Relaxed surfaces of BaAuH (P4/nmm)

Miller indices refer to the conventional cell with roughly a = 4.5 Å, c = 7.3 Å. A slab's termination, or an adsorbate's site, needn't be the most stable one. Unless it was free, the lattice is the bulk crystal's, which may come from another functional.

A (001) slab (4 Au, 4 Ba and 4 H atoms), relaxed in r2SCAN with the first 4 atoms held:
12
Lattice="4.2757 0 0 0 4.2757 0 0 0 30.2061" pbc="T T F"
Ba 3.207 3.207 12.639
Au 1.069 1.069 14.278
Au 3.207 3.207 15.928
Ba 1.069 1.069 17.567
Au 3.207 3.207 8.108
Ba 1.069 1.069 9.55
H 3.207 1.069 11.1
H 1.069 3.207 11.1
H 3.207 1.069 19.106
H 1.069 3.207 19.106
Ba 3.207 3.207 20.656
Au 1.069 1.069 22.098

A (103) slab (10 Au, 10 Ba and 10 H atoms), relaxed in r2SCAN with the first 12 atoms held:
30
Lattice="4.2757 0 0 0 15.132 0 0 0 26.8776" pbc="T T F"
H 1.069 1.541 11.738
Ba 1.069 4.175 11.917
Au 3.207 6.857 12.173
Au 1.069 9.544 12.437
Ba 3.207 12.226 12.692
H 3.207 14.86 12.872
H 1.069 13.048 14.006
Ba 1.069 0.551 14.186
Au 3.207 3.232 14.441
Au 1.069 5.92 14.705
Ba 3.207 8.601 14.96
H 3.207 11.236 15.14
Au 1.069 2.141 8.141
H 3.207 7.215 8.282
Ba 3.207 4.643 8.397
H 1.069 5.449 9.484
Ba 1.069 8.245 9.584
Au 3.207 10.895 9.756
Au 1.069 12.925 10.166
Ba 3.207 0.592 10.405
H 3.207 3.378 10.588
H 1.069 9.399 16.289
Ba 1.069 12.185 16.472
Au 3.207 14.984 16.712
Au 1.069 1.882 17.121
Ba 3.207 4.532 17.294
H 3.207 7.328 17.394
Ba 1.069 8.134 18.481
H 1.069 5.562 18.595
Au 3.207 10.636 18.737
